Relaxed crystal structures

Sc3Ti4N8 (C2/m), relaxed in r2SCAN:
{"group": "C2/m", "cell": {"a": 8.589, "b": 8.642, "c": 6.057, "beta": 134.28}, "sites": [["Sc", "2a", 0, 0, 0], ["Sc", "4e", 0.25, 0.25, 0], ["Ti", "2b", 0, 0.5, 0], ["Ti", "2d", 0, 0.5, 0.5], ["Ti", "4f", 0.25, 0.25, 0.5], ["N", "4g", 0, 0.2545, 0], ["N", "4h", 0, 0.2618, 0.5], ["N", "4i", 0.2643, 0, 0.511], ["N", "4i", 0.2746, 0, 0.0313]]}

Y3Hf4N8 (C2/m), relaxed in r2SCAN:
{"group": "C2/m", "cell": {"a": 9.274, "b": 9.311, "c": 6.529, "beta": 134.19}, "sites": [["Y", "2a", 0, 0, 0], ["Y", "4e", 0.25, 0.25, 0], ["Hf", "2b", 0, 0.5, 0], ["Hf", "2d", 0, 0.5, 0.5], ["Hf", "4f", 0.25, 0.25, 0.5], ["N", "4g", 0, 0.2572, 0], ["N", "4h", 0, 0.2648, 0.5], ["N", "4i", 0.2687, 0, 0.5146], ["N", "4i", 0.281, 0, 0.0386]]}

Sc3Zr4N8 (C2/m), relaxed in r2SCAN:
{"group": "C2/m", "cell": {"a": 9.006, "b": 9.073, "c": 6.417, "beta": 134.7}, "sites": [["Sc", "2a", 0, 0, 0], ["Sc", "4e", 0.25, 0.25, 0], ["Zr", "2b", 0, 0.5, 0], ["Zr", "2d", 0, 0.5, 0.5], ["Zr", "4f", 0.25, 0.25, 0.5], ["N", "4g", 0, 0.2503, 0], ["N", "4h", 0, 0.2601, 0.5], ["N", "4i", 0.2595, 0, 0.5029], ["N", "4i", 0.2649, 0, 0.0237]]}

Y3Zr4N8 (C2/m), relaxed in r2SCAN:
{"group": "C2/m", "cell": {"a": 9.339, "b": 9.384, "c": 6.583, "beta": 134.26}, "sites": [["Y", "2a", 0, 0, 0], ["Y", "4e", 0.25, 0.25, 0], ["Zr", "2b", 0, 0.5, 0], ["Zr", "2d", 0, 0.5, 0.5], ["Zr", "4f", 0.25, 0.25, 0.5], ["N", "4g", 0, 0.2557, 0], ["N", "4h", 0, 0.2647, 0.5], ["N", "4i", 0.2677, 0, 0.5125], ["N", "4i", 0.2796, 0, 0.0374]]}

Sc3Zr4N8 (C2/m), relaxed in r2SCANh:
{"group": "C2/m", "cell": {"a": 8.99, "b": 9.058, "c": 6.407, "beta": 134.69}, "sites": [["Sc", "2a", 0, 0, 0], ["Sc", "4e", 0.25, 0.25, 0], ["Zr", "2b", 0, 0.5, 0], ["Zr", "2d", 0, 0.5, 0.5], ["Zr", "4f", 0.25, 0.25, 0.5], ["N", "4g", 0, 0.2503, 0], ["N", "4h", 0, 0.2602, 0.5], ["N", "4i", 0.2597, 0, 0.5031], ["N", "4i", 0.2652, 0, 0.0242]]}

Lu3Zr4N8 (C2/m), relaxed in r2SCAN:
{"group": "C2/m", "cell": {"a": 9.196, "b": 9.253, "c": 6.512, "beta": 134.47}, "sites": [["Lu", "2a", 0, 0, 0], ["Lu", "4e", 0.25, 0.25, 0], ["Zr", "2b", 0, 0.5, 0], ["Zr", "2d", 0, 0.5, 0.5], ["Zr", "4f", 0.25, 0.25, 0.5], ["N", "4g", 0, 0.2529, 0], ["N", "4h", 0, 0.2625, 0.5], ["N", "4i", 0.2642, 0, 0.5083], ["N", "4i", 0.2724, 0, 0.0304]]}
